Relaxed surfaces of CuAlTe2 (P-4m2)

Miller indices refer to the conventional cell with roughly a = 4.3 Å, c = 6.0 Å. A slab's termination, or an adsorbate's site, needn't be the most stable one. Unless it was free, the lattice is the bulk crystal's, which may come from another functional.

A (001) slab (6 Al, 6 Cu and 12 Te atoms), relaxed in r2SCAN+rVV10:
24
Lattice="5.9796 0 0 0 5.9796 0 0 0 32.3853" pbc="T T F"
Cu 0 0 8.493
Te 1.691 1.691 8.526
Te 4.289 4.289 8.526
Al 2.99 0 10.133
Al 0 2.99 10.133
Te 4.505 1.474 11.736
Te 1.474 4.505 11.736
Cu 2.99 2.99 13.134
Cu 0 0 13.208
Te 1.507 1.507 14.611
Te 4.473 4.473 14.611
Al 2.99 0 16.193
Al 0 2.99 16.193
Te 4.496 1.483 17.774
Te 1.483 4.496 17.774
Cu 2.99 2.99 19.177
Cu 0 0 19.251
Te 1.516 1.516 20.649
Te 4.464 4.464 20.649
Al 2.99 0 22.252
Al 0 2.99 22.252
Te 4.681 1.299 23.859
Cu 2.99 2.99 23.892
Te 1.299 4.681 23.859

A (100) slab (8 Al, 8 Cu and 16 Te atoms), relaxed in r2SCAN+rVV10:
32
Lattice="4.2282 0 0 0 12.0835 0 0 0 31.1729" pbc="T T F"
Te 0 4.498 6.781
Al 2.114 4.305 8.326
Cu 0 5.706 9.146
Te 2.114 7.289 9.076
Te 2.114 1.706 9.229
Cu 0 0.537 9.885
Al 2.114 8.814 11.19
Te 0 10.466 11.19
Al 2.114 2.892 11.549
Te 0 4.492 11.459
Te 2.114 7.423 13.441
Cu 0 11.846 13.367
Cu 0 6.001 13.518
Te 2.114 1.231 13.551
Al 2.114 2.898 15.603
Te 0 4.483 15.591
Al 2.114 8.94 15.569
Te 0 10.524 15.582
Te 2.114 7.273 17.621
Te 2.114 1.382 17.732
Cu 0 12.043 17.655
Cu 0 5.804 17.806
Al 2.114 8.933 19.624
Te 0 10.534 19.713
Al 2.114 2.772 19.983
Te 0 4.424 19.983
Cu 0 6.579 21.288
Te 2.114 7.748 21.944
Cu 0 11.748 22.027
Te 2.114 1.247 22.097
Al 2.114 10.346 22.847
Te 0 10.54 24.392

A (112) slab (7 Al, 7 Cu and 14 Te atoms), relaxed in r2SCAN+rVV10:
28
Lattice="5.9796 0 0 0 8.5005 0 0 0 27.1103" pbc="T T F"
Te 1.521 4.437 6.804
Te 1.408 0.125 7.122
Cu 2.597 6.487 7.777
Al 2.422 2.383 7.959
Cu 0.369 4.188 9.07
Te 4.597 6.256 9.268
Al 0 8.48 9.306
Te 4.612 2.255 9.385
Cu 3.049 2.206 11.408
Te 1.547 4.283 11.382
Al 3.076 6.436 11.417
Te 1.559 0.11 11.458
Te 4.539 2.148 13.5
Cu 0.093 0.088 13.555
Al 0.028 4.338 13.555
Te 4.539 6.528 13.61
Te 1.559 0.066 15.652
Al 3.076 2.24 15.693
Te 1.547 4.393 15.728
Cu 3.049 6.47 15.703
Te 4.612 6.422 17.726
Al 0 0.196 17.804
Te 4.597 2.421 17.842
Cu 0.369 4.489 18.041
Al 2.422 6.294 19.152
Cu 2.597 2.19 19.333
Te 1.408 0.051 19.988
Te 1.521 4.24 20.306

A (001) slab (8 Al, 8 Cu and 16 Te atoms), relaxed in r2SCAN+rVV10 with the first 10 atoms held:
32
Lattice="5.9796 0 0 0 5.9796 0 0 0 38.4271" pbc="T T F"
Al 2.99 0 16.193
Al 0 2.99 16.193
Te 4.485 1.495 17.774
Te 1.495 4.485 17.774
Cu 0 0 19.214
Cu 2.99 2.99 19.214
Te 1.495 1.495 20.653
Te 4.485 4.485 20.653
Al 2.99 0 22.234
Al 0 2.99 22.234
Cu 0 0 8.493
Te 1.691 1.691 8.526
Te 4.289 4.289 8.526
Al 2.99 0 10.133
Al 0 2.99 10.133
Te 4.505 1.474 11.736
Te 1.474 4.505 11.736
Cu 2.99 2.99 13.134
Cu 0 0 13.208
Te 1.507 1.507 14.611
Te 4.473 4.473 14.611
Te 4.496 1.483 23.816
Te 1.483 4.496 23.816
Cu 2.99 2.99 25.219
Cu 0 0 25.293
Te 1.516 1.516 26.691
Te 4.464 4.464 26.691
Al 2.99 0 28.294
Al 0 2.99 28.294
Te 4.681 1.299 29.901
Cu 2.99 2.99 29.934
Te 1.299 4.681 29.901
